Relaxed point defects in La3Cu3Bi4 (I-43d)

Each is one defect in a periodic cell, named by the atoms that it adds and removes. Nearby atoms may have rearranged, and its site needn't be the most stable one. Unless it was free, the lattice is the bulk crystal's, which may come from another functional.

La in place of one Bi atom (Bi23Cu18La19, charge -1, atomic moments summing to 0.5 μB), relaxed in r2SCAN+rVV10:
60
Lattice="0 -10.0244 0 0 0 10.0244 -15.0366 -5.0122 5.0122" pbc="T T T"
Bi -0.779 -5.867 0.799
La -0.003 -2.453 1.276
Bi -3.338 -1.676 1.723
Cu -1.28 -9.92 2.447
La -6.278 -10.04 2.503
La -3.803 -5.005 2.498
Bi -6.718 -6.722 3.317
Bi -3.401 -8.327 3.363
La -10.009 -7.546 3.745
Cu -5.005 -2.503 3.773
La -0.155 -7.501 3.981
Bi -9.197 -10.862 4.162
Bi -10.919 -4.236 4.202
Bi -0.859 -4.183 4.178
La -12.495 -11.078 4.805
Cu -7.482 -8.799 5.004
Cu -2.562 -6.225 5.036
La -7.538 -3.773 4.988
La -2.512 -1.237 5.024
Cu -12.601 -6.253 5.088
Bi -5.83 -10.848 5.847
Bi -4.229 -4.178 5.836
La -13.895 -13.84 6.192
Cu -10.079 -12.559 6.196
La -5.012 -7.533 6.277
Cu -0.013 -2.518 6.251
Bi -11.708 -8.364 6.679
Bi -8.284 -6.748 6.693
Bi -1.731 -8.292 6.759
Cu -13.826 -10.102 7.509
La -8.795 -10.067 7.477
Cu -6.275 -4.983 7.504
La -1.265 -4.992 7.519
Cu -3.744 -10.05 7.556
La -11.074 -5.161 7.552
Bi -11.792 -11.801 8.232
Bi -8.332 -3.324 8.316
Bi -1.66 -1.653 8.358
Cu -9.971 -7.583 8.779
La -4.994 -2.505 8.789
Bi -5.822 -9.228 9.207
Bi -14.243 -5.801 9.162
Bi -4.218 -5.824 9.203
Cu -12.51 -13.829 9.951
Cu -7.498 -11.31 10.005
La -12.554 -8.801 9.971
La -7.512 -6.276 10.017
Cu -2.502 -3.748 10.032
La -2.451 -8.721 10.054
Bi -9.188 -9.247 10.794
Bi -10.844 -5.883 10.857
La -10.041 -12.581 11.247
Cu -5.007 -7.533 11.255
Bi -13.316 -11.677 11.646
Bi -6.73 -3.337 11.721
Cu -11.24 -9.981 12.419
La -13.789 -4.997 12.548
Cu -8.791 -5.048 12.528
Bi -13.332 -8.284 13.293
Cu -14.926 -12.592 13.769

La in place of one Cu atom (Bi24Cu17La19, charge +2), loosely relaxed in r2SCAN+rVV10:
60
Lattice="0 -10.0244 0 0 0 10.0244 -15.0366 -5.0122 5.0122" pbc="T T T"
Bi -0.78 -5.82 0.831
Bi -3.286 -1.665 1.685
La -6.3 -10.022 2.502
Cu -1.219 -9.991 2.477
La -3.691 -4.998 2.497
Bi -3.307 -8.342 3.305
Bi -6.713 -6.7 3.368
La -10.075 -7.539 3.707
Cu -4.99 -2.429 3.686
Bi -9.248 -10.828 4.197
Bi -10.882 -4.214 4.195
Bi -0.794 -4.189 4.178
La -7.592 -3.623 4.857
La -12.539 -11.257 5.007
Cu -7.487 -8.837 4.972
Cu -12.52 -6.289 4.995
Cu -2.425 -6.28 4.979
La -2.455 -1.203 4.978
Bi -4.067 -4.082 5.656
Bi -14.204 -14.217 5.817
Bi -5.833 -10.874 5.844
La -4.897 -7.67 6.142
Cu -10.069 -12.535 6.241
La -15 -7.51 6.272
Bi -8.497 -6.868 6.591
Bi -11.757 -8.348 6.709
Bi -1.664 -8.327 6.722
Cu -13.789 -10.034 7.536
La -8.883 -10.023 7.516
Cu -3.728 -10.042 7.541
La -6.27 -5.056 7.518
La -11.32 -5.013 7.516
La -1.252 -5.014 7.513
Bi -11.754 -11.716 8.326
Bi -1.661 -1.702 8.3
Bi -8.473 -3.173 8.433
La -15.015 -12.517 8.762
Cu -10.068 -7.517 8.791
La -4.914 -2.369 8.882
Bi -5.848 -9.161 9.192
Bi -14.216 -5.811 9.209
Bi -4.056 -5.925 9.369
Cu -12.518 -13.766 10.029
La -12.552 -8.773 10.009
La -2.457 -8.79 10.035
Cu -2.4 -3.74 10.043
Cu -7.5 -11.22 10.05
La -7.611 -6.368 10.191
Bi -9.245 -9.219 10.83
Bi -10.872 -5.808 10.847
Cu -15.012 -7.527 11.245
La -10.074 -12.505 11.31
Cu -5.01 -7.565 11.332
Bi -13.359 -11.699 11.717
Bi -6.719 -3.32 11.676
Cu -11.318 -10.002 12.513
La -13.808 -5.004 12.524
Cu -8.807 -5.018 12.563
Bi -13.377 -8.33 13.328
Cu -14.997 -12.509 13.796

La in place of one Cu atom (Bi24Cu17La19, charge +1, atomic moments summing to 0.5 μB), loosely relaxed in r2SCAN+rVV10:
60
Lattice="0 -10.0244 0 0 0 10.0244 -15.0366 -5.0122 5.0122" pbc="T T T"
Bi -0.774 -5.823 0.829
Bi -3.279 -1.668 1.692
La -6.293 -10.02 2.507
Cu -1.217 -9.993 2.48
La -3.691 -5.004 2.499
Bi -3.298 -8.341 3.307
Bi -6.709 -6.699 3.336
La -10.063 -7.539 3.697
Cu -4.989 -2.427 3.694
Bi -9.25 -10.836 4.192
Bi -10.865 -4.214 4.195
Bi -0.789 -4.193 4.177
La -7.564 -3.657 4.918
La -12.537 -11.255 5.004
Cu -7.496 -8.829 4.96
Cu -12.51 -6.286 4.992
Cu -2.424 -6.282 4.976
La -2.464 -1.202 4.985
Bi -4.042 -4.087 5.647
Bi -14.199 -14.219 5.812
Bi -5.841 -10.865 5.847
La -4.934 -7.614 6.149
Cu -10.071 -12.524 6.241
La -15.002 -7.509 6.267
Bi -8.499 -6.872 6.604
Bi -11.761 -8.348 6.703
Bi -1.684 -8.328 6.718
Cu -13.789 -10.033 7.532
La -8.889 -10.019 7.516
Cu -3.757 -10.046 7.545
La -11.31 -5.013 7.515
La -6.265 -5.033 7.512
La -1.269 -5.016 7.515
Bi -11.759 -11.709 8.326
Bi -1.677 -1.706 8.304
Bi -8.503 -3.151 8.445
La -15.013 -12.522 8.757
Cu -10.065 -7.522 8.789
La -4.949 -2.426 8.887
Bi -5.854 -9.175 9.193
Bi -14.215 -5.813 9.207
Bi -4.036 -5.923 9.374
Cu -12.515 -13.767 10.029
La -12.547 -8.77 10.009
La -2.461 -8.8 10.031
Cu -7.507 -11.217 10.071
La -7.577 -6.337 10.104
Cu -2.402 -3.742 10.055
Bi -9.25 -9.21 10.841
Bi -10.854 -5.807 10.842
Cu -15.016 -7.527 11.248
La -10.07 -12.507 11.323
Cu -5.001 -7.578 11.325
Bi -13.366 -11.7 11.715
Bi -6.722 -3.314 11.704
Cu -11.322 -10.002 12.513
La -13.804 -5.004 12.52
Cu -8.788 -5.026 12.557
Bi -13.38 -8.326 13.329
Cu -15 -12.513 13.79

Cu in place of one Bi atom (Bi23Cu19La18, charge +2), relaxed in r2SCAN+rVV10:
60
Lattice="0 -10.0244 0 0 0 10.0244 -15.0366 -5.0122 5.0122" pbc="T T T"
Bi -0.75 -5.893 0.838
Bi -3.279 -1.686 1.685
La -6.297 -10.023 2.506
Cu -1.212 -9.988 2.467
La -3.786 -5.008 2.514
Bi -3.296 -8.322 3.311
Bi -6.722 -6.704 3.323
La -10.019 -7.507 3.776
La -0.014 -7.519 3.842
Cu -4.974 -2.479 3.762
Bi -9.229 -10.807 4.209
Bi -10.922 -4.169 4.218
Bi -0.818 -4.21 4.199
La -12.519 -11.209 4.987
Cu -7.49 -8.754 5.016
Cu -12.552 -6.215 5.014
Cu -2.5 -6.25 5.009
La -7.523 -3.734 4.998
La -2.499 -1.232 5.023
Cu -14.402 -14.437 5.626
Bi -5.802 -10.815 5.818
Bi -4.196 -4.177 5.835
Cu -10.013 -12.531 6.239
Cu -0.022 -2.523 6.237
La -15.016 -7.515 6.263
La -4.988 -7.499 6.284
Bi -11.748 -8.3 6.709
Bi -1.69 -8.331 6.727
Bi -8.31 -6.694 6.704
La -8.767 -10.02 7.511
Cu -3.741 -10.049 7.546
La -11.221 -5.027 7.51
Cu -6.272 -4.98 7.504
La -1.229 -5.02 7.524
Cu -13.791 -10.042 7.554
Bi -11.771 -11.757 8.274
Bi -8.337 -3.305 8.315
Bi -1.672 -1.69 8.356
Cu -9.997 -7.506 8.77
La -4.991 -2.525 8.782
Bi -14.201 -5.776 9.129
Bi -5.815 -9.227 9.215
Bi -4.212 -5.835 9.227
Cu -12.492 -13.8 10.021
Cu -7.493 -11.298 10.009
La -12.524 -8.762 10.013
La -2.526 -8.751 10.019
La -7.521 -6.253 10.023
Cu -2.48 -3.793 10.04
Bi -9.213 -9.214 10.821
Bi -10.841 -5.829 10.849
La -10.012 -12.517 11.263
Cu -5.021 -7.525 11.291
Bi -13.311 -11.744 11.748
Bi -6.717 -3.312 11.741
Cu -11.28 -9.993 12.493
La -13.8 -5.01 12.505
Cu -8.805 -5.026 12.557
Bi -13.365 -8.312 13.326
Cu -14.991 -12.589 13.85

Cu in place of one Bi atom (Bi23Cu19La18, charge -2), relaxed in r2SCAN+rVV10:
60
Lattice="0 -10.0244 0 0 0 10.0244 -15.0366 -5.0122 5.0122" pbc="T T T"
Bi -0.78 -5.808 0.836
Bi -3.303 -1.652 1.732
Cu -1.127 -9.899 2.407
La -6.26 -10.018 2.517
La -3.77 -4.994 2.504
Bi -3.34 -8.319 3.339
Bi -6.697 -6.705 3.325
La -0.035 -7.557 3.767
La -10.028 -7.511 3.767
Cu -4.975 -2.478 3.778
Bi -9.222 -10.837 4.196
Bi -10.87 -4.212 4.215
Bi -0.821 -4.185 4.218
La -12.571 -11.303 4.962
Cu -7.491 -8.771 5.031
Cu -2.493 -6.239 5.01
La -7.514 -3.75 4.997
La -2.46 -1.217 5.008
Cu -12.608 -6.189 5.067
Cu -14.403 -14.446 5.621
Bi -4.195 -4.176 5.841
Bi -5.815 -10.829 5.853
Cu -10.017 -12.546 6.241
La -4.992 -7.511 6.275
La -14.994 -7.391 6.329
Bi -11.716 -8.348 6.697
Bi -1.689 -8.287 6.716
Bi -8.329 -6.69 6.708
Cu -13.8 -10.031 7.545
La -8.804 -10.027 7.512
Cu -3.717 -10.019 7.548
La -11.351 -5.061 7.474
Cu -6.268 -4.975 7.508
La -1.232 -5.004 7.558
Bi -11.782 -11.789 8.273
Bi -8.35 -3.322 8.327
Bi -1.672 -1.661 8.37
Cu -9.993 -7.507 8.773
La -4.983 -2.484 8.794
Bi -5.81 -9.204 9.215
Bi -14.222 -5.804 9.244
Bi -4.195 -5.805 9.219
Cu -12.506 -13.81 10.041
Cu -7.493 -11.283 10.007
La -12.533 -8.763 10.012
La -7.498 -6.26 10.027
La -2.361 -8.721 10.07
Cu -2.46 -3.72 10.067
Bi -9.207 -9.218 10.821
Bi -10.82 -5.831 10.851
La -10.023 -12.552 11.281
Cu -15.007 -7.516 11.322
Cu -4.976 -7.528 11.261
Bi -13.332 -11.691 11.694
Bi -6.704 -3.306 11.723
Cu -11.278 -9.995 12.502
La -13.769 -4.968 12.649
Cu -8.765 -5.019 12.564
Bi -13.325 -8.327 13.364
Cu -14.93 -12.614 13.891

Cu in place of one Bi atom (Bi23Cu19La18, charge -1, atomic moments summing to 0.5 μB), relaxed in r2SCAN+rVV10:
60
Lattice="0 -10.0244 0 0 0 10.0244 -15.0366 -5.0122 5.0122" pbc="T T T"
Bi -0.761 -5.845 0.842
Bi -3.301 -1.669 1.731
Cu -1.142 -9.936 2.417
La -6.267 -10.018 2.521
La -3.778 -4.997 2.514
Bi -3.337 -8.328 3.339
Bi -6.703 -6.701 3.321
La -0.038 -7.562 3.766
La -10.024 -7.504 3.766
Cu -4.975 -2.477 3.778
Bi -9.224 -10.827 4.201
Bi -10.882 -4.192 4.216
Bi -0.817 -4.193 4.219
La -12.548 -11.274 4.973
Cu -7.49 -8.763 5.029
Cu -12.586 -6.182 5.04
Cu -2.491 -6.248 5.009
La -7.511 -3.746 5
La -2.47 -1.222 5.016
Cu -14.439 -14.436 5.631
Bi -4.192 -4.174 5.841
Bi -5.815 -10.826 5.855
Cu -10.01 -12.539 6.244
La -4.989 -7.509 6.279
La -14.999 -7.415 6.317
Bi -11.729 -8.324 6.699
Bi -1.687 -8.298 6.725
Bi -8.321 -6.685 6.709
La -8.783 -10.019 7.514
La -11.301 -5.043 7.492
Cu -6.262 -4.974 7.509
Cu -13.799 -10.03 7.552
Cu -3.719 -10.025 7.553
La -1.237 -5.01 7.552
Bi -11.779 -11.772 8.273
Bi -8.343 -3.316 8.327
Bi -1.671 -1.673 8.374
Cu -9.993 -7.504 8.774
La -4.984 -2.492 8.793
Bi -5.806 -9.205 9.218
Bi -14.221 -5.81 9.228
Bi -4.195 -5.816 9.223
Cu -12.506 -13.801 10.028
Cu -7.491 -11.282 10.008
La -12.532 -8.751 10.019
La -7.497 -6.258 10.025
La -2.393 -8.744 10.074
Cu -2.466 -3.746 10.073
Bi -9.209 -9.214 10.825
Bi -10.825 -5.822 10.849
La -10.019 -12.537 11.278
Cu -15.015 -7.52 11.317
Cu -4.978 -7.528 11.27
Bi -13.331 -11.7 11.706
Bi -6.708 -3.306 11.729
Cu -11.281 -9.992 12.501
La -13.77 -4.966 12.584
Cu -8.773 -5.021 12.563
Bi -13.336 -8.321 13.362
Cu -14.933 -12.599 13.871

Cu in place of one La atom (Bi24Cu19La17, charge -3, atomic moments summing to 0.5 μB), loosely relaxed in r2SCAN+rVV10:
60
Lattice="0 -10.0244 0 0 0 10.0244 -15.0366 -5.0122 5.0122" pbc="T T T"
Bi -0.826 -5.817 0.832
Bi -3.326 -1.682 1.69
La -6.314 -10.036 2.514
Cu -1.272 -9.997 2.486
La -3.792 -5.014 2.504
Bi -3.35 -8.33 3.311
Bi -6.718 -6.723 3.328
La -10.058 -7.506 3.818
Cu -5.002 -2.504 3.764
Bi -9.243 -10.842 4.207
Bi -10.851 -4.201 4.244
Bi -0.845 -4.219 4.205
La -12.52 -11.256 5.028
Cu -7.51 -8.803 5.025
Cu -2.482 -6.293 5.005
La -7.556 -3.737 5.021
La -2.513 -1.256 5.012
Cu -12.358 -6.053 5.415
Bi -14.239 -14.181 5.84
Bi -5.843 -10.849 5.844
Bi -4.21 -4.213 5.827
La -15.002 -7.496 6.248
La -5.013 -7.534 6.265
Cu -10.101 -12.711 6.359
Bi -11.756 -8.288 6.746
Bi -1.704 -8.342 6.716
Bi -8.334 -6.681 6.67
Cu -10.681 -5.03 7.367
La -8.874 -10.014 7.525
Cu -6.296 -4.99 7.506
La -1.255 -5.02 7.53
Cu -3.777 -10.052 7.552
Cu -13.804 -10.047 7.552
Bi -11.733 -11.757 8.297
Bi -1.69 -1.692 8.324
Bi -8.381 -3.351 8.358
Cu -10.126 -7.257 8.638
La -14.991 -12.569 8.804
La -5.024 -2.52 8.793
Bi -5.866 -9.225 9.21
Bi -14.266 -5.869 9.191
Bi -4.225 -5.823 9.207
Cu -12.307 -14.063 9.509
Cu -7.528 -11.288 10.016
La -12.516 -8.765 10.01
La -2.51 -8.754 10.017
La -7.561 -6.29 10.012
Cu -2.477 -3.75 10.035
Bi -9.224 -9.206 10.837
Bi -10.824 -5.823 10.83
La -10.066 -12.543 11.25
Cu -15.035 -7.528 11.259
Cu -5.028 -7.526 11.259
Bi -13.339 -11.729 11.724
Bi -6.73 -3.324 11.729
Cu -11.303 -9.99 12.522
La -13.724 -4.994 12.511
Cu -8.787 -5.036 12.566
Bi -13.358 -8.285 13.341
Cu -15.011 -12.52 13.795

One Cu vacancy (Bi48Cu35La36, charge -1), relaxed in r2SCAN+rVV10:
119
Lattice="-10.0244 0 10.0244 -10.0244 0 -10.0244 -5.0122 -15.0366 -5.0122" pbc="T T T"
Bi -14.227 -14.233 -14.227
Cu -16.284 -15.03 -12.53
Cu -13.787 -10.033 -12.53
Bi -11.733 -11.72 -11.726
La -15.034 -12.532 -11.263
Cu -12.53 -13.787 -10.023
La -12.526 -8.771 -10.032
Bi -9.221 -9.212 -9.212
Bi -10.84 -5.814 -9.21
La -10.021 -12.528 -8.781
Cu -15.042 -7.528 -8.77
La -10.023 -2.504 -8.767
Bi -16.735 -13.341 -8.306
Bi -13.331 -11.708 -8.331
La -13.77 -15.029 -7.514
La -16.293 -10.025 -7.52
Cu -11.274 -10.014 -7.519
La -13.799 -5.01 -7.518
Cu -8.775 -5.022 -7.516
Bi -13.34 -8.339 -6.714
Bi -16.738 -6.703 -6.705
Bi -6.71 -6.717 -6.706
Cu -15.029 -12.517 -6.268
La -10.025 -7.522 -6.253
Cu -15.03 -2.486 -6.262
Bi -20.843 -14.229 -5.816
Bi -10.816 -14.232 -5.842
Bi -19.232 -10.855 -5.812
Bi -9.214 -10.843 -5.821
Bi -10.84 -4.202 -5.824
Bi -9.214 -0.816 -5.814
La -7.507 -13.783 -5.026
La -12.533 -11.308 -5.014
Cu -17.546 -8.782 -5.007
Cu -7.521 -8.778 -5.007
Cu -12.534 -6.274 -5.021
La -7.516 -3.751 -5.015
La -12.53 -1.252 -4.999
La -17.499 -13.83 -4.928
Bi -14.23 -14.228 -4.22
Bi -15.842 -10.836 -4.2
Bi -5.824 -10.827 -4.198
Bi -14.228 -4.207 -4.199
Bi -15.827 -0.798 -4.185
Bi -5.803 -0.803 -4.209
Cu -10.023 -12.551 -3.76
Cu -20.055 -12.544 -3.753
La -5.01 -7.512 -3.756
Cu -10.024 -2.515 -3.751
La -15.035 -7.526 -3.748
Bi -21.75 -8.322 -3.32
Bi -11.725 -8.331 -3.313
Bi -18.348 -6.707 -3.316
Bi -8.324 -6.705 -3.313
Cu -13.785 -10.059 -2.501
La -18.824 -10.035 -2.498
La -8.787 -10.032 -2.505
Cu -16.285 -5.013 -2.505
La -11.276 -5.01 -2.506
Cu -6.263 -5.002 -2.508
Cu -13.767 -0.004 -2.484
Cu -3.743 -0.011 -2.526
Bi -8.322 -13.353 -1.703
Bi -18.35 -13.332 -1.699
Bi -11.733 -11.742 -1.693
Bi -18.341 -3.335 -1.694
Bi -8.324 -3.316 -1.688
Bi -11.721 -1.704 -1.683
La -15.072 -12.629 -1.296
Cu -20.048 -7.501 -1.252
La -5.002 -2.501 -1.255
Cu -10.024 -7.502 -1.247
La -15.029 -2.513 -1.223
Bi -15.843 -9.24 -0.824
Bi -5.831 -9.21 -0.816
Bi -14.23 -5.84 -0.811
Bi -4.204 -5.826 -0.805
Cu -12.527 -13.803 0.008
Cu -17.549 -11.279 -0.009
Cu -7.52 -11.29 -0.008
La -12.526 -8.777 -0.005
La -17.547 -6.27 0.007
La -7.529 -6.254 0.006
Cu -12.534 -3.774 0.003
Cu -2.508 -3.753 0.002
Cu -17.542 -1.262 -0.007
Cu -7.511 -1.244 -0.014
Bi -9.219 -9.219 0.81
Bi -10.824 -5.795 0.823
La -10.015 -12.535 1.271
Cu -15.038 -7.545 1.25
La -10.059 -2.41 1.308
Bi -16.732 -13.334 1.684
Bi -13.339 -11.726 1.685
Bi -16.748 -3.321 1.705
Bi -6.72 -3.293 1.694
Bi -13.328 -1.712 1.698
Bi -3.31 -1.687 1.7
La -16.288 -10.03 2.5
Cu -11.273 -10.025 2.508
La -13.803 -5.012 2.493
Cu -8.773 -4.983 2.507
La -16.273 -0.001 2.503
La -6.277 0.001 2.503
Bi -13.331 -8.337 3.311
Cu -15.032 -12.525 3.757
La -10.018 -7.516 3.763
Cu -15.035 -2.499 3.754
Bi -10.833 -4.193 4.2
Bi -9.215 -0.82 4.224
La -12.496 -1.205 4.931
La -12.539 -11.285 5.014
Cu -12.531 -6.264 4.997
La -7.508 -3.727 5.015
Bi -14.223 -4.195 5.814
Cu -10.017 -2.523 6.273
La -11.279 -5.005 7.515
La -8.758 -0.012 7.515
Bi -11.72 -1.695 8.309
